Relaxed crystal structures

Gd2Pt2O7 (Fd-3m), relaxed in BEEF-vdW:
{"group": "Fd-3m", "origin": 2, "cell": {"a": 10.417}, "sites": [["Gd", "16c", 0, 0, 0], ["Pt", "16d", 0.5, 0.5, 0.5], ["O", "8a", 0.125, 0.125, 0.125], ["O", "48f", 0.4117, 0.125, 0.125]]}

Gd3Bi5O12 (I-43m), relaxed in r2SCAN:
{"group": "I-43m", "cell": {"a": 11.077}, "sites": [["Gd", "12d", 0.25, 0.5, 0], ["Bi", "12e", 0.2811, 0, 0], ["Bi", "8c", 0.26, 0.26, 0.26], ["O", "24g", 0.1374, 0.1374, 0.3439], ["O", "24g", 0.1048, 0.1048, 0.605]]}

Gd5Bi3O12 (Im-3m), relaxed in r2SCAN:
{"group": "Im-3m", "cell": {"a": 10.943}, "sites": [["Gd", "8c", 0.25, 0.25, 0.25], ["Gd", "12d", 0.25, 0, 0.5], ["Bi", "12e", 0.2741, 0, 0], ["O", "48k", 0.1231, 0.1231, 0.3636]]}

Gd3As5O12 (I-43m), relaxed in r2SCAN:
{"group": "I-43m", "cell": {"a": 10.619}, "sites": [["Gd", "12d", 0.25, 0.5, 0], ["As", "12e", 0.2875, 0, 0], ["As", "8c", 0.2497, 0.2497, 0.2497], ["O", "24g", 0.1436, 0.1436, 0.3321], ["O", "24g", 0.0912, 0.0912, 0.6096]]}

GdBi3O6 (Ia-3), relaxed in r2SCAN:
{"group": "Ia-3", "cell": {"a": 11.022}, "sites": [["Gd", "8b", 0.25, 0.25, 0.25], ["Bi", "24d", 0.9749, 0, 0.25], ["O", "48e", 0.3953, 0.1586, 0.3753]]}

CdZrO3 (R-3), relaxed in r2SCAN:
{"group": "R-3", "cell": {"a": 5.554, "c": 14.913}, "sites": [["Cd", "6c", 0, 0, 0.3635], ["Zr", "6c", 0, 0, 0.1482], ["O", "18f", 0.3113, 0.0279, 0.2437]]}

Pb3Gd2Zr3O12 (Im-3m), relaxed in r2SCAN:
{"group": "Im-3m", "cell": {"a": 10.564}, "sites": [["Gd", "8c", 0.25, 0.25, 0.25], ["Zr", "12d", 0.25, 0, 0.5], ["Pb", "12e", 0.2645, 0, 0], ["O", "48k", 0.1257, 0.1257, 0.3804]]}
